Relaxed surfaces of YPdCd2 (Cmcm)

Miller indices refer to the conventional cell with roughly a = 4.2 Å, b = 10.0 Å, c = 8.3 Å. A slab's termination, or an adsorbate's site, needn't be the most stable one. Unless it was free, the lattice is the bulk crystal's, which may come from another functional.

A (010) slab (12 Cd, 6 Pd and 6 Y atoms), relaxed in r2SCAN:
24
Lattice="4.1404 0 0 0 8.4437 0 0 0 28.8091" pbc="T T F"
Y 0 6.333 7.778
Cd 2.07 0.457 8.32
Cd 2.07 3.764 8.32
Pd 0 2.111 9.177
Pd 2.07 6.333 9.608
Cd 0 4.635 10.549
Cd 0 8.031 10.549
Y 2.07 2.111 11.24
Y 2.07 6.333 12.589
Cd 0 0.4 13.336
Cd 0 3.822 13.336
Pd 2.07 2.111 14.138
Pd 0 6.333 14.671
Cd 2.07 4.621 15.473
Cd 2.07 8.044 15.473
Y 0 2.111 16.22
Y 0 6.333 17.569
Cd 2.07 0.413 18.26
Cd 2.07 3.809 18.26
Pd 0 2.111 19.201
Pd 2.07 6.333 19.632
Cd 0 4.679 20.489
Cd 0 7.986 20.489
Y 2.07 2.111 21.032

A (001) slab (8 Cd, 4 Pd and 4 Y atoms), relaxed in r2SCAN:
16
Lattice="4.1404 0 0 2.0702 4.9246 0 0 0 31.3788" pbc="T T F"
Cd 4.14 3.541 7.743
Pd 2.07 2.624 9.231
Y 4.14 0.617 9.439
Cd 4.14 3.496 11.068
Cd 2.07 1.404 11.839
Pd 4.14 2.213 13.554
Y 2.07 4.289 13.633
Cd 2.07 1.414 15.298
Cd 4.14 3.511 16.081
Y 4.14 0.635 17.746
Pd 2.07 2.712 17.825
Cd 4.14 3.52 19.54
Cd 2.07 1.429 20.311
Y 2.07 4.308 21.939
Pd 4.14 2.301 22.148
Cd 2.07 1.384 23.636

A (112) slab (16 Cd, 8 Pd and 8 Y atoms), relaxed in r2SCAN:
32
Lattice="5.3421 0 0 -2.133 11.3829 0 0 0 25.1435" pbc="T T F"
Cd 3.132 1.954 7.736
Pd -0.419 10.967 7.771
Cd -0.511 8.249 8.196
Y -0.597 4.983 8.386
Cd 2.094 6.902 8.39
Y 2.184 10.257 8.6
Cd 0.451 1.855 8.863
Pd 2.048 4.177 8.951
Pd 3.241 8.392 10.523
Cd -0.478 10.705 10.495
Y 3.163 2.355 10.956
Cd 3.216 5.659 11.115
Cd 0.504 4.332 11.339
Y 0.567 7.612 11.365
Pd 0.476 1.546 11.683
Cd 2.099 10.614 11.829
Cd 3.243 8.176 13.314
Pd 1.657 5.861 13.461
Cd 1.629 3.076 13.805
Y -0.567 11.178 13.779
Cd 4.259 1.748 14.029
Y 4.312 5.052 14.188
Cd 0.478 8.085 14.648
Pd 2.101 10.398 14.621
Pd 0.085 3.23 16.193
Cd 1.682 5.553 16.281
Y 3.158 8.533 16.543
Cd 0.039 0.506 16.753
Y 2.73 2.425 16.757
Cd 0.511 10.541 16.948
Cd -0.999 5.454 17.408
Pd 0.419 7.823 17.373

A (130) slab (16 Cd, 8 Pd and 8 Y atoms), relaxed in r2SCAN:
32
Lattice="7.9262 0 0 0 8.4437 0 0 0 24.6726" pbc="T T F"
Pd 1.319 6.333 7.815
Cd 7.068 4.607 8.202
Y 4.107 6.333 8.203
Cd 7.068 8.058 8.202
Cd 2.097 0.509 8.518
Cd 2.097 3.713 8.518
Y 5.004 2.111 9.047
Pd 7.879 2.111 9.222
Pd 6.036 6.333 10.22
Y 1.057 6.333 10.499
Cd 3.889 4.605 10.877
Cd 3.889 8.06 10.877
Cd 6.88 0.415 11.231
Cd 6.88 3.806 11.231
Y 1.762 2.111 11.545
Pd 4.717 2.111 11.842
Pd 2.84 6.333 12.831
Y 5.795 6.333 13.127
Cd 0.677 4.637 13.441
Cd 0.677 8.028 13.441
Cd 3.668 0.383 13.796
Cd 3.668 3.839 13.796
Y 6.5 2.111 14.173
Pd 1.521 2.111 14.453
Pd 7.605 6.333 15.451
Y 2.553 6.333 15.625
Cd 5.46 4.73 16.155
Cd 5.46 7.935 16.155
Cd 0.489 0.385 16.47
Y 3.45 2.111 16.47
Cd 0.489 3.836 16.47
Pd 6.238 2.111 16.858

A (131) slab (20 Cd, 10 Pd and 10 Y atoms), relaxed in r2SCAN:
40
Lattice="7.9262 0 0 3.2443 8.8268 0 0 0 27.013" pbc="T T F"
Cd 5.382 8.66 7.851
Cd 7.126 3.792 8.447
Cd 2.182 2.837 8.47
Pd 9.34 5.479 8.502
Y 5.08 1.241 8.581
Pd 7.915 1.145 8.764
Y 4.201 5.472 8.866
Cd 7.183 6.987 9.389
Cd 10.124 7.727 9.982
Pd 6.044 4.818 10.838
Y 1.767 0.376 10.937
Cd 3.892 2.969 10.996
Cd 6.855 2.112 11.15
Y 8.985 4.773 11.142
Pd 4.688 0.258 11.171
Cd 3.894 6.273 11.992
Cd 6.854 6.907 12.567
Pd 2.827 4.044 13.323
Y 9.728 8.458 13.386
Cd 8.608 2.254 13.456
Cd 3.631 1.325 13.557
Y 5.755 3.948 13.627
Pd 4.73 8.361 13.69
Cd 8.629 5.498 14.446
Cd 3.663 6.133 15.021
Pd 7.551 3.321 15.842
Cd 5.384 1.467 15.863
Y 6.498 7.633 15.871
Cd 0.421 0.61 16.017
Y 2.545 3.203 16.076
Pd 9.44 7.587 16.175
Cd 5.359 4.678 17.031
Cd 8.301 5.419 17.624
Y 3.356 6.933 18.147
Pd 4.324 2.433 18.249
Y 7.159 2.338 18.431
Cd 2.131 0.741 18.543
Pd 6.143 6.926 18.511
Cd 8.358 8.614 18.566
Cd 2.175 3.746 19.162

A (170) slab (32 Cd, 16 Pd and 16 Y atoms), relaxed in r2SCAN:
64
Lattice="8.4437 0 0 0 15.3054 0 0 0 26.0924" pbc="T T F"
Cd 4.646 12.923 7.725
Cd 8.019 12.923 7.725
Y 2.111 15.071 7.833
Pd 6.333 10.756 8.025
Cd 0.511 10.25 8.947
Cd 3.711 10.25 8.947
Pd 2.111 12.52 8.88
Cd 4.669 1.556 8.965
Cd 7.997 1.556 8.965
Y 2.111 3.742 9.093
Pd 6.333 14.645 9.135
Y 6.333 8.224 9.27
Pd 2.111 1.168 10.185
Cd 4.646 5.499 10.177
Cd 8.02 5.499 10.177
Y 2.111 7.668 10.341
Pd 6.333 3.255 10.385
Y 6.333 12.025 10.439
Cd 0.433 14.199 10.461
Cd 3.789 14.199 10.461
Pd 2.111 5.045 11.512
Y 6.333 0.63 11.749
Cd 0.393 2.821 11.715
Cd 3.828 2.821 11.715
Cd 4.618 9.381 11.713
Cd 8.048 9.381 11.713
Y 2.111 11.604 11.669
Pd 6.333 7.12 11.791
Pd 2.111 8.911 12.901
Y 6.333 4.409 13.035
Cd 0.395 6.662 13.009
Cd 3.827 6.662 13.009
Y 2.111 0.262 13.057
Cd 4.617 13.315 13.083
Cd 8.049 13.315 13.083
Pd 6.333 11.065 13.191
Y 2.111 4.042 14.344
Pd 2.111 12.856 14.301
Cd 4.615 1.85 14.378
Cd 8.05 1.85 14.378
Y 6.333 8.373 14.423
Cd 0.396 10.596 14.379
Cd 3.826 10.596 14.379
Pd 6.333 14.932 14.58
Cd 4.654 5.778 15.632
Cd 8.011 5.778 15.632
Pd 2.111 1.417 15.708
Y 2.111 7.952 15.653
Y 6.333 12.309 15.751
Pd 6.333 3.503 15.908
Cd 0.424 14.478 15.916
Cd 3.798 14.478 15.916
Y 2.111 11.752 16.823
Y 6.333 0.929 16.999
Pd 2.111 5.332 16.957
Cd 0.447 3.115 17.127
Cd 3.775 3.115 17.127
Cd 4.733 9.727 17.146
Cd 7.932 9.727 17.146
Pd 6.333 7.457 17.212
Pd 2.111 9.22 18.067
Y 6.333 4.906 18.26
Cd 0.424 7.054 18.367
Cd 3.798 7.054 18.367

A (113) slab (20 Cd, 10 Pd and 10 Y atoms), relaxed in r2SCAN:
40
Lattice="5.3421 0 0 -0.5285 14.2272 0 0 0 25.7846" pbc="T T F"
Cd 3.771 12.079 7.914
Y 3.143 0.943 8.021
Cd 0.494 2.805 8.327
Pd 0.476 0.033 8.416
Cd 3.242 4.148 8.39
Pd 3.353 6.881 8.41
Cd 4.798 9.213 8.757
Y 0.604 6.045 9.111
Cd 2.087 8.882 9.905
Y 1.023 12.099 9.978
Pd 3.678 11.118 10.506
Pd 1.654 3.841 10.699
Cd 1.605 1.055 10.817
Cd 3.703 13.939 10.8
Cd 3.274 6.137 11.054
Y 4.303 2.943 11.414
Y 4.794 8.974 12.045
Cd 0.512 5.787 12.37
Pd 2.101 8.103 12.633
Cd 2.111 10.912 12.86
Cd 4.836 12.204 12.925
Pd 0.032 0.787 13.152
Cd 1.621 3.102 13.415
Y 2.153 14.143 13.739
Y 3.172 5.947 14.371
Cd 4.201 2.753 14.731
Cd 0.528 7.835 14.968
Cd 3.244 9.178 14.985
Pd 0.479 5.049 15.086
Pd 3.269 11.998 15.279
Y 0.582 11.018 15.807
Cd 0.046 0.007 15.88
Y 1.529 2.844 16.674
Cd 2.149 13.903 17.028
Pd 4.122 2.008 17.375
Cd 4.233 4.742 17.395
Pd 1.657 8.856 17.368
Cd 1.639 6.084 17.457
Y 4.332 7.947 17.764
Cd 3.176 11.037 17.871

A (010) slab (8 Cd, 4 Pd and 4 Y atoms), relaxed in RPBE:
16
Lattice="4.1911 0 0 0 8.6526 0 0 0 24.0811" pbc="T T F"
Y 0 6.489 7.843
Cd 2.096 0.459 8.282
Cd 2.096 3.867 8.282
Pd 0 2.163 9.229
Pd 2.096 6.489 9.702
Cd 0 4.739 10.633
Cd 0 8.24 10.633
Y 2.096 2.163 11.308
Y 2.096 6.489 12.773
Cd 0 0.413 13.448
Cd 0 3.913 13.448
Pd 2.096 2.163 14.379
Pd 0 6.489 14.852
Cd 2.096 4.785 15.799
Cd 2.096 8.194 15.799
Y 0 2.163 16.238

A (010) slab with N added as an adsorbate (16 Cd, 1 N, 8 Pd and 8 Y atoms), relaxed in RPBE with the first 18 atoms held:
33
Lattice="8.3821 0 0 0 8.6526 0 0 0 24.0811" pbc="T T F"
Y 0 6.489 6.593
Y 4.191 6.489 6.593
Cd 2.096 0.459 7.032
Cd 6.287 0.459 7.032
Cd 2.096 3.867 7.032
Cd 6.287 3.867 7.032
Pd 0 2.163 7.979
Pd 4.191 2.163 7.979
Pd 2.096 6.489 8.452
Pd 6.287 6.489 8.452
Cd 0 4.739 9.383
Cd 4.191 4.739 9.383
Cd 0 8.24 9.383
Cd 4.191 8.24 9.383
Y 2.096 2.163 10.058
Y 6.287 2.163 10.058
Y 2.096 6.489 11.523
Y 6.287 6.489 11.523
Cd 4.194 0.416 12.228
Cd 8.379 0.417 12.228
Cd 4.265 3.889 12.222
Cd 8.307 3.891 12.222
Pd 2.095 2.211 12.891
Pd 6.287 2.117 13.246
Pd 4.227 6.47 13.585
Pd 8.346 6.47 13.586
Cd 6.286 4.722 14.545
Cd 2.097 4.808 14.496
Cd 6.287 8.209 14.539
Cd 2.095 8.045 14.568
Y 0.271 2.072 15.199
Y 3.917 2.064 15.2
N 2.092 1.288 15.858

A (010) slab with N added as an adsorbate (16 Cd, 1 N, 8 Pd and 8 Y atoms), relaxed in RPBE with the first 18 atoms held:
33
Lattice="8.3821 0 0 0 8.6526 0 0 0 24.0811" pbc="T T F"
Y 0 6.489 6.593
Y 4.191 6.489 6.593
Cd 2.096 0.459 7.032
Cd 6.287 0.459 7.032
Cd 2.096 3.867 7.032
Cd 6.287 3.867 7.032
Pd 0 2.163 7.979
Pd 4.191 2.163 7.979
Pd 2.096 6.489 8.452
Pd 6.287 6.489 8.452
Cd 0 4.739 9.383
Cd 4.191 4.739 9.383
Cd 0 8.24 9.383
Cd 4.191 8.24 9.383
Y 2.096 2.163 10.058
Y 6.287 2.163 10.058
Y 2.096 6.489 11.523
Y 6.287 6.489 11.523
Cd 0.041 0.421 12.221
Cd 4.15 0.421 12.221
Cd 0.041 3.905 12.221
Cd 4.15 3.905 12.221
Pd 6.287 2.163 12.897
Pd 2.096 2.163 13.189
Pd 0.042 6.489 13.609
Pd 4.149 6.489 13.609
Cd 6.287 4.817 14.435
Cd 6.287 8.162 14.435
Cd 2.096 4.741 14.558
Cd 2.096 8.238 14.558
Y 4.425 2.163 15.214
Y 8.148 2.163 15.214
N 6.287 2.163 16.076

A (010) slab (16 Cd, 8 Pd and 8 Y atoms), relaxed in RPBE with the first 18 atoms held:
32
Lattice="8.3821 0 0 0 8.6526 0 0 0 24.0811" pbc="T T F"
Y 0 6.489 6.593
Y 4.191 6.489 6.593
Cd 2.096 0.459 7.032
Cd 6.287 0.459 7.032
Cd 2.096 3.867 7.032
Cd 6.287 3.867 7.032
Pd 0 2.163 7.979
Pd 4.191 2.163 7.979
Pd 2.096 6.489 8.452
Pd 6.287 6.489 8.452
Cd 0 4.739 9.383
Cd 4.191 4.739 9.383
Cd 0 8.24 9.383
Cd 4.191 8.24 9.383
Y 2.096 2.163 10.058
Y 6.287 2.163 10.058
Y 2.096 6.489 11.523
Y 6.287 6.489 11.523
Cd 0.001 0.407 12.194
Cd 4.19 0.407 12.193
Cd 0.002 3.923 12.195
Cd 4.189 3.923 12.195
Pd 2.096 2.164 13.091
Pd 6.287 2.165 13.112
Pd 4.193 6.494 13.6
Pd 8.379 6.491 13.599
Cd 6.285 4.782 14.54
Cd 6.288 8.202 14.54
Cd 2.097 4.783 14.553
Cd 2.093 8.203 14.554
Y 0.014 2.166 14.973
Y 4.176 2.164 14.973

A (112) slab with N added as an adsorbate (12 Cd, 1 N, 6 Pd and 6 Y atoms), relaxed in RPBE with the first 14 atoms held:
25
Lattice="5.4635 0 0 -2.2485 11.61 0 0 0 22.4384" pbc="T T F"
Cd 3.252 2.039 6.429
Pd -0.457 11.231 6.512
Cd -0.574 8.466 6.938
Y -0.596 5.135 7.146
Cd 2.126 7.104 7.146
Y 2.201 10.494 7.405
Cd 0.497 1.941 7.635
Pd 2.138 4.307 7.65
Cd -0.512 10.999 9.287
Pd 3.278 8.655 9.402
Y 3.284 2.511 9.758
Cd 3.29 5.851 9.859
Cd 0.566 4.465 10.08
Y 0.572 7.805 10.18
Pd 0.568 1.619 10.584
Cd 2.042 10.941 10.704
N -0.35 8.142 12.14
Pd 1.876 5.755 12.275
Y -0.807 10.217 12.443
Cd 1.766 3.11 12.808
Cd 4.484 1.997 12.94
Y -0.884 6.248 12.911
Cd 1.913 8.213 13.525
Pd 1.926 10.937 13.553
Cd 2.04 0.721 14.863

A (112) slab with N added as an adsorbate (12 Cd, 1 N, 6 Pd and 6 Y atoms), relaxed in RPBE with the first 14 atoms held:
25
Lattice="5.4635 0 0 -2.2485 11.61 0 0 0 22.4384" pbc="T T F"
Cd 3.252 2.039 6.429
Pd -0.457 11.231 6.512
Cd -0.574 8.466 6.938
Y -0.596 5.135 7.146
Cd 2.126 7.104 7.146
Y 2.201 10.494 7.405
Cd 0.497 1.941 7.635
Pd 2.138 4.307 7.65
Cd -0.512 10.999 9.287
Pd 3.278 8.655 9.402
Y 3.284 2.511 9.758
Cd 3.29 5.851 9.859
Cd 0.566 4.465 10.08
Y 0.572 7.805 10.18
Pd 0.62 1.689 10.51
Cd 2.175 10.961 10.657
N -0.046 7.258 12.222
Pd 1.896 6.091 12.262
Cd 3.379 8.56 12.277
Y 1.784 0.063 12.592
Cd 1.827 3.346 12.766
Y -0.905 5.425 12.865
Cd 4.535 2.016 13
Pd 2.278 10.898 13.454
Cd 0.701 8.721 13.901

A (112) slab (12 Cd, 6 Pd and 6 Y atoms), relaxed in RPBE with the first 14 atoms held:
24
Lattice="5.4635 0 0 -2.2485 11.61 0 0 0 22.4384" pbc="T T F"
Cd 3.252 2.039 6.429
Pd -0.457 11.231 6.512
Cd -0.574 8.466 6.938
Y -0.596 5.135 7.146
Cd 2.126 7.104 7.146
Y 2.201 10.494 7.405
Cd 0.497 1.941 7.635
Pd 2.138 4.307 7.65
Cd -0.512 10.999 9.287
Pd 3.278 8.655 9.402
Y 3.284 2.511 9.758
Cd 3.29 5.851 9.859
Cd 0.566 4.465 10.08
Y 0.572 7.805 10.18
Pd 0.574 1.662 10.528
Cd 2.115 10.929 10.643
Pd 1.706 6.006 12.283
Cd 3.352 8.368 12.298
Y -0.598 11.429 12.523
Cd 1.719 3.207 12.794
Y 4.441 5.174 12.79
Cd 4.421 1.846 12.985
Pd 2.054 10.686 13.416
Cd 0.592 8.265 13.523
